Relaxed structures from a DFT study of one Ag atom on free-standing monolayer 1T-TiS2 with two S vacancies, one in each face and as close as they can be

They can include metastable forms and reference structures, such as a clean host or a free molecule. Learned potentials proposed many of the starting structures, and made any amorphous part.

A slab (2 S and 1 Ti atoms), relaxed in r2SCAN+rVV10:
3
Lattice="3.4112 0 0 -1.7056 2.9542 0 0 0 17" pbc="T T F"
S 0 0 7.094
Ti 0 1.969 8.5
S 1.706 0.985 9.906

A slab (1 Ag, 30 S and 16 Ti atoms, net moment 1 μB), relaxed in r2SCAN+rVV10:
47
Lattice="13.645 0 0 -6.8225 11.8169 0 0 0 17" pbc="T T F"
S 0.797 2.392 7.025
S 4.311 2.49 6.957
S 7.663 2.458 7.031
S 11.017 2.501 6.965
S -0.878 5.421 6.979
S 2.583 5.396 6.964
S 5.955 5.411 7.035
S 9.314 5.38 6.977
S -2.568 8.348 6.981
S 7.674 8.295 6.968
S 0.833 8.36 6.98
S -4.35 11.313 7.021
S 2.58 11.288 7.048
S -0.858 11.361 6.962
S 4.241 8.411 7.052
Ti 2.691 1.552 8.275
Ti 6.008 1.47 8.448
Ti 9.368 1.464 8.42
Ti -0.977 1.863 8.417
Ti 0.872 4.5 8.361
Ti 11.005 4.536 8.409
Ti 2.478 7.3 8.391
Ti 9.429 7.266 8.413
Ti -0.872 7.38 8.366
Ti 5.954 7.39 8.425
Ti -5.693 10.048 8.418
Ti -2.486 10.328 8.366
Ti 0.733 10.321 8.394
Ti 7.655 4.422 8.485
Ti 4.279 4.471 8.459
Ti 3.957 10.17 8.589
S 11.233 0.458 9.68
S 6.013 9.506 9.678
S 4.196 0.493 9.79
S 7.657 0.479 9.84
S 2.521 3.388 9.786
S 9.366 3.434 9.844
S 0.816 6.385 9.827
S 4.241 6.398 9.841
S 7.655 6.4 9.845
S -0.885 9.33 9.831
S 5.945 3.434 9.856
S -0.864 3.538 9.881
S -2.544 6.41 9.865
S -4.191 9.304 9.883
S 2.419 9.276 9.931
Ag 0.719 0.419 10.043

A slab (30 S and 16 Ti atoms, net moment 2 μB), relaxed in r2SCAN+rVV10:
46
Lattice="13.645 0 0 -6.8225 11.8169 0 0 0 17" pbc="T T F"
S 4.375 2.527 7.001
S 10.994 2.562 7.018
S 9.338 5.393 7.044
S 7.714 8.243 7.022
S 7.687 2.477 7.09
S -0.848 5.427 7.072
S 2.579 5.399 7.059
S 5.992 5.419 7.09
S -2.551 8.374 7.074
S 0.848 8.37 7.059
S 4.252 8.411 7.12
S 2.587 11.296 7.119
S -0.862 11.353 7.06
S 0.791 2.304 7.246
S -4.439 11.353 7.253
Ti 2.845 1.647 8.356
Ti -0.861 7.385 8.434
Ti 6.076 1.495 8.536
Ti 9.323 1.472 8.507
Ti -1.106 1.924 8.495
Ti 0.888 4.482 8.49
Ti 4.332 4.52 8.532
Ti -2.636 4.569 8.499
Ti -4.187 7.252 8.502
Ti 2.489 7.302 8.469
Ti 5.935 7.34 8.51
Ti 7.929 9.897 8.503
Ti -2.5 10.35 8.493
Ti 0.745 10.325 8.465
Ti 7.682 4.436 8.569
Ti 3.976 10.174 8.643
S 11.262 0.468 9.745
S 6.031 9.52 9.751
S 4.234 0.526 9.88
S 7.684 0.469 9.94
S 2.57 3.409 9.879
S 9.373 3.446 9.927
S 5.973 3.451 9.942
S 0.831 6.402 9.911
S 4.243 6.422 9.941
S 7.67 6.395 9.929
S -0.865 9.344 9.912
S -0.892 3.577 9.978
S -2.516 6.428 9.957
S -4.173 9.26 9.983
S 2.447 9.294 9.999
